Relaxed structures from a DFT study of the aqueous equilibrium [TaF4(OH)2]⁻ ⇌ [TaOF4(OH)]²⁻ + H⁺

They can include metastable forms and fragments. Learned potentials proposed many of the starting structures.

A dissolved species (4 F, 1 H, 2 O and 1 Ta atoms, charge -2, singlet), relaxed in B3LYP-D4 in a continuum of water:
8
pbc="F F F"
Ta 0.159 -0.316 0.153
F 0.063 0.567 1.927
F 2.087 -0.645 0.568
F 0.834 1.551 -0.506
F 0.597 -0.913 -1.688
O -1.628 0.381 -0.399
O -0.478 -1.903 0.711
H -1.634 1.278 -0.766

A dissolved species (4 F, 1 H, 2 O and 1 Ta atoms, charge -2, singlet), relaxed in B3LYP-D4 in a continuum of water:
8
pbc="F F F"
Ta 0.214 0.184 0.097
F 1.499 1.722 0.156
F 1.602 -0.769 -0.952
F -1.125 1.445 0.84
F -0.342 0.988 -1.743
O 0.676 -0.531 1.681
O -1.185 -1.167 -0.362
H -1.338 -1.872 0.283

A dissolved species with 12 outer waters (4 F, 25 H, 14 O and 1 Ta atoms, charge -2, singlet), relaxed in B3LYP-D4 in a continuum of water:
44
pbc="F F F"
Ta -0.746 -0.174 -1.273
F 0.232 -0.912 -2.853
F 0.852 -0.798 -0.225
F -2.318 -0.01 -2.421
F -1.33 -2.197 -1.086
O -1.759 0.111 0.397
O -0.167 1.522 -1.441
H -2.093 -0.623 0.963
O 2.526 0.917 -6.238
H 2.61 0.584 -5.31
H 3.376 0.706 -6.652
O 2.705 0.003 -3.652
H 2.731 0.784 -3.049
H 1.848 -0.416 -3.431
O 2.469 2.144 -1.92
H 2.868 1.921 -1.063
H 1.505 1.975 -1.774
O 0.408 -1.954 2.261
H 0.772 -1.265 2.862
H 0.573 -1.584 1.371
O -0.981 1.642 2.634
H -1.239 1.069 1.88
H -0.215 1.186 3.045
O -3.68 -2.924 0.11
H -3.369 -2.618 0.985
H -2.915 -2.704 -0.461
O 2.423 1.153 1.087
H 1.81 1.923 0.99
H 1.977 0.446 0.581
O -3.504 2.278 0.333
H -2.895 1.505 0.356
H -3.196 2.846 1.054
O 0.469 3.113 0.745
H 0.166 2.631 -0.06
H -0.083 2.735 1.467
O -2.316 -1.819 2.327
H -2.595 -1.33 3.116
H -1.331 -1.91 2.401
O 1.377 0.33 3.487
H 1.932 0.484 4.266
H 1.896 0.65 2.706
O -0.232 -4.2 0.411
H -0.609 -3.483 -0.144
H 0.051 -3.738 1.218

A dissolved species with 12 outer waters (4 F, 25 H, 14 O and 1 Ta atoms, charge -2, singlet), relaxed in B3LYP-D4 in a continuum of water:
44
pbc="F F F"
Ta 0.92 -0.812 1.147
F 2.488 -1.847 0.433
F 1.937 -0.731 2.821
F 0.006 -1.353 -0.537
F 0.297 -2.697 1.76
O -0.719 -0.155 1.988
O 1.435 0.803 0.48
H -1.343 -0.678 2.551
O -3.676 -1.827 -0.47
H -3.168 -1.059 -0.828
H -4.417 -1.429 0.013
O 4.641 -0.699 -0.811
H 3.906 -1.165 -0.359
H 4.43 0.254 -0.668
O 0.663 1.499 -2.109
H -0.294 1.324 -2.102
H 0.952 1.245 -1.201
O -2.317 -3.374 1.426
H -1.355 -3.17 1.425
H -2.713 -2.829 0.708
O -2.533 -1.579 3.474
H -2.601 -2.296 2.793
H -3.386 -1.121 3.448
O -2.041 0.228 -1.427
H -1.284 -0.342 -1.18
H -2.094 0.88 -0.687
O 3.78 1.887 -0.303
H 2.897 1.54 -0.01
H 3.597 2.37 -1.123
O 0.35 3.297 0.819
H 0.551 3.773 0
H 0.795 2.419 0.714
O 1.472 -0.562 -3.846
H 2.429 -0.733 -3.695
H 1.235 0.157 -3.219
O -2.041 1.87 0.809
H -1.316 2.534 0.744
H -1.607 1.125 1.301
O 4.208 -1.076 -3.474
H 4.407 -2.005 -3.663
H 4.39 -0.968 -2.503
O -4.327 2.551 2.167
H -3.506 2.328 1.664
H -5.046 2.423 1.531
